Relaxed point defects in Fe3CrCo4 (R-3m)

Each is one defect in a periodic cell, named by the atoms that it adds and removes. Nearby atoms may have rearranged, and its site needn't be the most stable one. Unless it was free, the lattice is the bulk crystal's, which may come from another functional.

One Cr vacancy (Co44Cr10Fe33, net moment 196.4 μB), relaxed in r2SCAN:
87
Lattice="-8.0519 -2.3244 6.5532 -2.013 -8.1354 -6.5532 8.0519 -6.9732 0" pbc="T T T"
Co -0.01 -9.299 -5.762
Fe 4.018 -13.946 -4.907
Fe -2.023 -10.462 -4.895
Fe 2.008 -10.46 -4.898
Co -0.008 -11.627 -4.125
Co 4.025 -11.616 -4.126
Co -2.021 -8.138 -4.118
Co 2.024 -8.137 -4.121
Cr 2.01 -12.783 -3.281
Cr -4.035 -9.304 -3.276
Cr -0.002 -9.3 -3.274
Cr 4.106 -9.255 -3.311
Cr -2.019 -5.815 -3.277
Co -0.007 -13.95 -2.436
Co -6.05 -10.468 -2.433
Co -2.02 -10.466 -2.414
Co 6.031 -10.491 -2.412
Co 2.027 -10.449 -2.441
Co -4.032 -6.979 -2.434
Co -0.005 -6.977 -2.429
Fe -4.033 -11.631 -1.659
Fe -0.001 -11.619 -1.661
Fe 4.017 -11.624 -1.659
Fe -6.043 -8.143 -1.656
Fe 2.013 -8.138 -1.659
Fe 6.028 -8.149 -1.692
Fe -0.008 -4.649 -1.657
Fe -2.011 -15.097 -1.642
Fe -2.02 -8.147 -1.643
Co -6.052 -12.79 -0.799
Co -2.021 -12.786 -0.791
Co 2.011 -12.791 -0.796
Co -8.063 -9.301 -0.793
Co -4.024 -9.309 -0.782
Co -0.012 -9.302 -0.782
Co 4.025 -9.293 -0.804
Co -2.021 -5.823 -0.787
Co 2.002 -5.815 -0.793
Co -0.02 -2.318 -0.801
Fe -4.035 -13.957 -0.007
Fe -0.003 -13.954 0
Fe -6.05 -10.462 -0.002
Fe 2.01 -10.46 -0.008
Fe -4.035 -6.982 0
Fe -0.008 -6.98 0.003
Fe 4.014 -6.977 0.002
Fe 8.039 -6.972 0.005
Fe -2.023 -3.491 0.005
Fe 1.996 -3.485 -0.003
Fe -2.018 -10.475 0.089
Co -2.022 -15.104 0.792
Co -4.046 -11.636 0.768
Co 0.007 -11.634 0.768
Co -6.034 -8.144 0.794
Co -2.021 -8.135 0.84
Co 1.992 -8.143 0.793
Co 6.028 -8.136 0.781
Co -4.036 -4.656 0.791
Co -0.01 -4.655 0.795
Co 4.015 -4.653 0.787
Fe -2.023 -5.802 1.647
Fe -2.02 -12.735 1.668
Fe -8.055 -9.298 1.657
Fe -3.993 -9.335 1.661
Fe -0.05 -9.334 1.661
Fe 4.011 -9.304 1.651
Fe -6.047 -5.816 1.656
Fe 1.998 -5.818 1.655
Co 1.983 -10.465 2.429
Co -8.064 -6.967 2.429
Co -4 -7.001 2.44
Co -0.048 -7.001 2.443
Co 4.016 -6.977 2.43
Co -2.024 -3.496 2.434
Cr -0.098 -11.578 3.244
Co -2.025 -8.205 3.261
Cr -6.044 -8.135 3.272
Cr 1.994 -8.14 3.273
Cr -4.04 -4.66 3.271
Cr -0.013 -4.661 3.28
Co -4.004 -9.256 4.12
Co -0.045 -9.257 4.121
Co -2.027 -5.875 4.101
Co -6.069 -5.801 4.111
Fe -4.058 -6.959 4.906
Fe -6.061 -3.487 4.893
Co -2.026 -8.139 5.718

One Fe vacancy (Co44Cr11Fe32, net moment 194.8 μB), relaxed in r2SCAN:
87
Lattice="-8.0519 -2.3244 6.5532 -2.013 -8.1354 -6.5532 8.0519 -6.9732 0" pbc="T T T"
Co -0.004 -9.331 -5.757
Fe 4.026 -13.983 -4.903
Fe -2.01 -10.498 -4.867
Fe 2.015 -10.485 -4.905
Co 0.027 -11.669 -4.146
Co 4.027 -11.653 -4.127
Co 1.992 -8.177 -4.117
Co -2.012 -8.14 -4.11
Cr 2.021 -12.819 -3.28
Cr -2.009 -12.707 -3.251
Cr -3.935 -9.385 -3.251
Cr -0.087 -9.384 -3.25
Cr 4.022 -9.329 -3.286
Cr -2.013 -5.83 -3.284
Co -0.004 -13.966 -2.437
Co -6.023 -10.487 -2.436
Co 2.001 -10.489 -2.439
Co 6.039 -10.489 -2.439
Co -4.009 -7.02 -2.432
Co -0.017 -7.02 -2.429
Fe 4.022 -11.655 -1.663
Fe -3.984 -11.633 -1.678
Fe -0.039 -11.632 -1.677
Fe -6.036 -8.165 -1.665
Co -2.013 -8.198 -1.673
Fe 2.009 -8.168 -1.664
Fe 6.041 -8.164 -1.663
Fe 0.001 -4.683 -1.656
Co -6.029 -12.809 -0.802
Co -2.012 -12.827 -0.781
Co 2.005 -12.809 -0.802
Co -8.049 -9.326 -0.796
Co -4.017 -9.307 -0.788
Co -0.011 -9.304 -0.787
Co 4.026 -9.329 -0.801
Co -2.014 -5.867 -0.804
Co 2.015 -5.843 -0.797
Co 0.002 -2.355 -0.791
Fe -2.014 -10.493 -0.106
Fe -4.026 -13.976 -0.005
Fe 0.003 -13.974 -0.003
Fe -6.038 -10.491 -0.003
Fe 2.009 -10.487 -0.006
Fe -4.035 -6.993 0.001
Fe 0.006 -6.99 0.008
Fe 4.032 -7.007 -0.003
Fe -2.012 -3.52 -0.013
Fe 2.02 -3.516 -0.012
Fe 0.003 -0.03 -0.003
Co -2.011 -15.14 0.787
Co -4.019 -11.646 0.779
Co -0.008 -11.641 0.78
Co -6.041 -8.165 0.789
Co -2.016 -8.169 0.769
Co 2.015 -8.164 0.79
Co 6.049 -8.171 0.794
Co -4.028 -4.68 0.782
Co 0.003 -4.674 0.794
Co 4.033 -4.682 0.785
Fe -2.013 -12.807 1.648
Fe -6.044 -5.836 1.647
Fe -2.009 -5.846 1.648
Fe -8.05 -9.332 1.653
Fe -4.03 -9.334 1.651
Fe -0.006 -9.317 1.652
Fe 4.03 -9.324 1.65
Fe 2.022 -5.846 1.654
Co -2.016 -10.485 2.408
Co 2.012 -10.484 2.428
Co -8.052 -7.002 2.429
Co -4.029 -7.005 2.426
Co 0.004 -6.98 2.437
Co 4.05 -7.016 2.436
Co -2.033 -3.533 2.406
Cr -0.001 -11.647 3.269
Cr -6.044 -8.169 3.274
Cr -2.012 -8.159 3.268
Cr 2.021 -8.16 3.276
Cr -4.027 -4.678 3.271
Co -4.027 -9.328 4.115
Co 0.003 -9.323 4.116
Co -6.039 -5.84 4.113
Co -2.002 -5.831 4.112
Fe -4.02 -7.001 4.892
Fe 0.003 -6.997 4.89
Fe -6.034 -3.514 4.897
Co -2.01 -8.166 5.753

One Co vacancy (Co43Cr11Fe33, net moment 194.2 μB), relaxed in r2SCAN:
87
Lattice="-8.0519 -2.3244 6.5532 -2.013 -8.1354 -6.5532 8.0519 -6.9732 0" pbc="T T T"
Fe -2.011 -8.138 -6.449
Co 0.017 -9.305 -5.779
Fe 4.071 -13.975 -4.883
Fe 2.012 -10.46 -4.895
Fe -2.012 -10.406 -4.883
Co -0.004 -11.608 -4.118
Co 4.031 -11.633 -4.119
Co 1.999 -8.139 -4.12
Cr 2.007 -12.78 -3.279
Cr 4.019 -9.303 -3.281
Cr -3.934 -9.244 -3.308
Cr -0.091 -9.244 -3.306
Cr -2.016 -5.917 -3.306
Co 0 -13.946 -2.432
Co -2.013 -10.484 -2.414
Co 6.035 -10.484 -2.443
Co -6.017 -10.448 -2.443
Co 1.991 -10.448 -2.441
Co -4.053 -6.958 -2.414
Co 0.021 -6.959 -2.412
Fe -4.026 -11.619 -1.657
Fe 0.001 -11.617 -1.653
Fe 4.019 -11.617 -1.659
Fe -6.041 -8.14 -1.653
Fe -2.014 -8.134 -1.702
Fe 2.01 -8.139 -1.655
Fe 6.045 -8.145 -1.658
Fe -0.004 -4.645 -1.653
Co -6.034 -12.786 -0.796
Co -2.013 -12.785 -0.792
Co 2.008 -12.782 -0.791
Co -8.056 -9.302 -0.787
Co -4.02 -9.293 -0.801
Co -0.007 -9.292 -0.798
Co 4.022 -9.3 -0.797
Co -2.016 -5.816 -0.801
Co 2.016 -5.809 -0.789
Co 0.004 -2.319 -0.788
Fe -4.028 -13.949 -0.001
Fe 0.002 -13.948 0.001
Fe -6.033 -10.456 -0.004
Fe -2.014 -10.459 0.007
Fe 2.007 -10.456 -0.002
Fe -4.03 -6.974 0.007
Fe -0.002 -6.969 0.008
Fe 4.026 -6.972 -0.001
Fe -2.011 -3.493 -0.005
Fe 2.016 -3.49 0.001
Co -2.013 -15.096 0.776
Co -4.027 -11.624 0.793
Co -0.001 -11.622 0.797
Co -6.048 -8.141 0.797
Co -2.014 -8.134 0.787
Co 2.013 -8.134 0.796
Co 6.026 -8.146 0.773
Co 4.035 -4.653 0.797
Co -4.028 -4.647 0.792
Co 0.002 -4.638 0.797
Fe -2.014 -12.792 1.659
Fe -8.098 -9.325 1.672
Fe -4.03 -9.3 1.651
Fe -0.001 -9.298 1.659
Fe 4.031 -9.294 1.657
Fe -6.043 -5.814 1.656
Fe -2.012 -5.806 1.65
Fe 2.018 -5.807 1.657
Co -2.014 -10.464 2.436
Co 2.015 -10.459 2.434
Co -8.061 -6.984 2.437
Co -4.025 -6.974 2.436
Co 0.001 -6.971 2.437
Co 4.038 -6.974 2.436
Co -2.006 -3.473 2.433
Cr 0.001 -11.629 3.281
Cr -6.038 -8.136 3.277
Cr -2.011 -8.139 3.279
Cr 2.018 -8.133 3.28
Cr -4.019 -4.645 3.274
Cr 0.001 -4.648 3.276
Co -4.025 -9.303 4.118
Co 0.004 -9.302 4.136
Co -6.033 -5.81 4.12
Co -2.011 -5.812 4.118
Fe -4.02 -6.977 4.901
Fe 0.001 -6.981 4.9
Fe -6.032 -3.48 4.896
Co -2.005 -8.144 5.764
